Relaxed structures from a DFT study of an adlayer of SiCl on Si-terminated PtSi(011) (axes b < a < c)

They can include metastable forms and reference structures, such as a clean host or a free molecule. Learned potentials proposed many of the starting structures, and made any amorphous part.

A slab (Cl16Pt48Si64), relaxed in rev-vdW-DF2 with the first 48 atoms held:
128
Lattice="13.2958 0 0 -5.9615 11.8844 0 0 0 25" pbc="T T F"
Si 6.135 1.099 6
Si 12.101 1.52 6
Si 1.321 4.07 6
Si 7.286 4.491 6
Si -3.494 7.041 6
Si 2.472 7.462 6
Si 4.988 10.012 6
Si -2.342 10.433 6
Pt 3.877 0.831 6.859
Pt 8.06 2.352 6.859
Pt -0.938 3.802 6.859
Pt 3.245 5.323 6.859
Pt 7.544 6.773 6.859
Pt -1.569 8.294 6.859
Pt 2.729 9.744 6.859
Pt 6.912 11.265 6.859
Pt 10.164 0.376 7.21
Pt 1.167 1.826 7.21
Pt 5.35 3.347 7.21
Pt 9.648 4.797 7.21
Pt 0.535 6.318 7.21
Pt 4.834 7.768 7.21
Pt -4.279 9.289 7.21
Pt 0.019 10.739 7.21
Si 7.906 0.108 8.069
Si 10.422 2.658 8.069
Si 3.091 3.079 8.069
Si 5.607 5.629 8.069
Si -1.723 6.051 8.069
Si 0.793 8.601 8.069
Si 6.758 9.022 8.069
Si -4.021 11.572 8.069
Si 4.608 0.151 9.099
Si 7.124 2.701 9.099
Si -0.206 3.122 9.099
Si 2.31 5.672 9.099
Si 8.275 6.093 9.099
Si -2.505 8.643 9.099
Si 3.461 9.065 9.099
Si 5.977 11.615 9.099
Pt 0.567 0.984 9.958
Pt 4.866 2.433 9.958
Pt 9.049 3.955 9.958
Pt 0.051 5.405 9.958
Pt 4.234 6.926 9.958
Pt 8.533 8.376 9.958
Pt -0.58 9.897 9.958
Pt 3.719 11.347 9.958
Pt 6.982 0.459 10.311
Pt 2.14 3.411 10.281
Pt 6.362 4.94 10.291
Pt -2.647 6.401 10.311
Pt 5.807 9.353 10.281
Pt -3.267 10.882 10.291
Pt 11.179 2.025 10.372
Pt 1.55 7.968 10.372
Si 4.072 4.678 11.09
Si 7.74 10.62 11.089
Si 2.88 1.255 11.235
Si 6.546 7.198 11.235
Si 8.908 1.691 11.25
Si -1.86 4.265 11.336
Si -0.72 7.634 11.25
Si 1.807 10.207 11.336
Si -0.464 1.278 12.21
Si 5.371 1.54 12.167
Si 7.947 4.017 12.222
Si 0.537 4.534 12.248
Si 3.203 7.22 12.21
Si 9.038 7.481 12.168
Si -1.682 9.959 12.222
Si 4.204 10.476 12.248
Pt 5.64 3.81 12.852
Pt 9.846 5.259 12.885
Pt -3.989 9.752 12.851
Pt 0.217 11.201 12.885
Pt 10.547 0.965 13.015
Pt 1.519 2.429 12.99
Pt 0.919 6.908 13.015
Pt 5.186 8.371 12.991
Pt 3.108 4.967 13.336
Pt 6.776 10.909 13.335
Pt 7.582 1.766 13.491
Pt -2.047 7.708 13.491
Pt 3.576 0.43 13.697
Pt 7.243 6.372 13.697
Si 10.456 3.195 14.113
Si 0.828 9.138 14.114
Si 3.761 2.865 14.279
Si 7.427 8.807 14.279
Si 1.188 0.389 14.352
Si 4.855 6.331 14.352
Pt -0.525 3.765 14.495
Pt 3.143 9.707 14.497
Si 8.841 0.176 14.717
Si -0.787 6.119 14.717
Si 5.836 0.913 14.98
Si 1.502 5.007 15.043
Si 9.503 6.855 14.98
Si 5.17 10.952 15.042
Si 8.429 3.199 15.298
Si -1.2 9.142 15.297
Si 6.768 4.823 15.572
Si -2.862 10.765 15.571
Si 5.258 2.997 16.046
Si -4.371 8.939 16.046
Si 11.801 2.539 16.331
Si 2.172 8.481 16.332
Si 0.503 1.31 16.437
Si 4.169 7.25 16.439
Si 10.272 0.729 16.498
Si 0.644 6.67 16.498
Cl 10.166 5.644 16.587
Cl 0.537 11.587 16.588
Cl 1.87 2.701 17.192
Cl 5.537 8.64 17.195
Cl 8.398 2.546 17.335
Cl -1.231 8.488 17.334
Cl 7.07 5.699 17.446
Cl -2.559 11.642 17.445
Cl 3.828 5.847 17.927
Cl -5.801 11.789 17.924
Cl 5.024 2.714 18.084
Cl 8.69 8.657 18.084
Cl -1.62 3.353 18.24
Cl 2.046 9.296 18.241
Cl 0.448 5.929 18.411
Cl 4.116 11.871 18.411

A slab (Cl16Pt48Si64), relaxed in rev-vdW-DF2 with the first 48 atoms held:
128
Lattice="13.2958 0 0 -5.9615 11.8844 0 0 0 25" pbc="T T F"
Si 6.135 1.099 6
Si 12.101 1.52 6
Si 1.321 4.07 6
Si 7.286 4.491 6
Si -3.494 7.041 6
Si 2.472 7.462 6
Si 4.988 10.012 6
Si -2.342 10.433 6
Pt 3.877 0.831 6.859
Pt 8.06 2.352 6.859
Pt -0.938 3.802 6.859
Pt 3.245 5.323 6.859
Pt 7.544 6.773 6.859
Pt -1.569 8.294 6.859
Pt 2.729 9.744 6.859
Pt 6.912 11.265 6.859
Pt 10.164 0.376 7.21
Pt 1.167 1.826 7.21
Pt 5.35 3.347 7.21
Pt 9.648 4.797 7.21
Pt 0.535 6.318 7.21
Pt 4.834 7.768 7.21
Pt -4.279 9.289 7.21
Pt 0.019 10.739 7.21
Si 7.906 0.108 8.069
Si 10.422 2.658 8.069
Si 3.091 3.079 8.069
Si 5.607 5.629 8.069
Si -1.723 6.051 8.069
Si 0.793 8.601 8.069
Si 6.758 9.022 8.069
Si -4.021 11.572 8.069
Si 4.608 0.151 9.099
Si 7.124 2.701 9.099
Si -0.206 3.122 9.099
Si 2.31 5.672 9.099
Si 8.275 6.093 9.099
Si -2.505 8.643 9.099
Si 3.461 9.065 9.099
Si 5.977 11.615 9.099
Pt 0.567 0.984 9.958
Pt 4.866 2.433 9.958
Pt 9.049 3.955 9.958
Pt 0.051 5.405 9.958
Pt 4.234 6.926 9.958
Pt 8.533 8.376 9.958
Pt -0.58 9.897 9.958
Pt 3.719 11.347 9.958
Pt 6.98 0.476 10.31
Pt 11.178 2 10.329
Pt 2.152 3.428 10.293
Pt 6.368 4.957 10.315
Pt -2.648 6.414 10.323
Pt 1.554 7.938 10.31
Pt 5.827 9.36 10.322
Pt -3.267 10.889 10.31
Si 4.085 4.674 11.122
Si 2.934 1.263 11.222
Si 8.886 1.728 11.217
Si -0.726 7.665 11.218
Si 1.805 10.185 11.233
Si 7.729 10.643 11.179
Si -1.864 4.252 11.25
Si 6.604 7.202 11.256
Si -0.51 1.246 12.226
Si 5.449 1.601 12.192
Si 7.972 4.143 12.228
Si 0.68 4.623 12.206
Si 3.205 7.167 12.223
Si 9.091 7.509 12.19
Si -1.672 10.089 12.229
Si 4.327 10.482 12.178
Pt 1.545 2.325 12.929
Pt 5.657 3.95 12.948
Pt 9.974 5.279 12.934
Pt -4.014 9.872 12.935
Pt 0.367 11.203 12.894
Pt 10.445 0.965 12.954
Pt 0.909 7 12.973
Pt 5.22 8.277 13.002
Pt 2.932 4.89 13.347
Pt 7.581 1.875 13.541
Pt -2.032 7.809 13.548
Pt 6.542 10.866 13.526
Pt 7.392 6.408 13.824
Pt 3.921 0.522 13.859
Pt -0.793 3.65 13.939
Pt 2.785 9.461 13.96
Si 1.554 0.195 14.123
Si 10.135 3.137 14.122
Si 0.423 9.128 14.127
Si 4.945 6.124 14.196
Si 7.516 8.813 14.327
Si 3.836 2.919 14.355
Si 2.734 11.853 14.411
Si -0.811 5.986 14.451
Si 1.327 4.181 15.14
Si 9.558 6.932 15.088
Si 4.824 10.204 15.092
Si 5.915 1.121 15.168
Si 13.065 0.359 15.528
Si 8.268 3.243 15.463
Si -1.414 9.183 15.497
Si 6.743 4.965 15.74
Si -2.939 10.913 15.778
Si 11.588 2.132 15.855
Si 1.976 8.124 15.947
Si 5.219 3.158 16.213
Si 4.008 6.995 16.155
Si -4.393 8.994 16.188
Si 10.059 0.282 16.289
Si 0.625 6.176 16.264
Cl 10.214 5.61 16.605
Cl 1.76 2.79 16.68
Cl 0.519 11.638 16.659
Cl 5.348 8.642 16.832
Cl 8.375 2.491 17.409
Cl -1.299 8.414 17.423
Cl 7.225 11.405 17.43
Cl 7.073 5.804 17.621
Cl -2.695 11.755 17.662
Cl 11.837 2.893 17.769
Cl 1.997 9.038 17.825
Cl 3.771 5.865 17.858
Cl 4.886 2.803 18.224
Cl 8.623 8.621 18.21
Cl 0.297 5.72 18.257
Cl 3.904 11.675 18.292
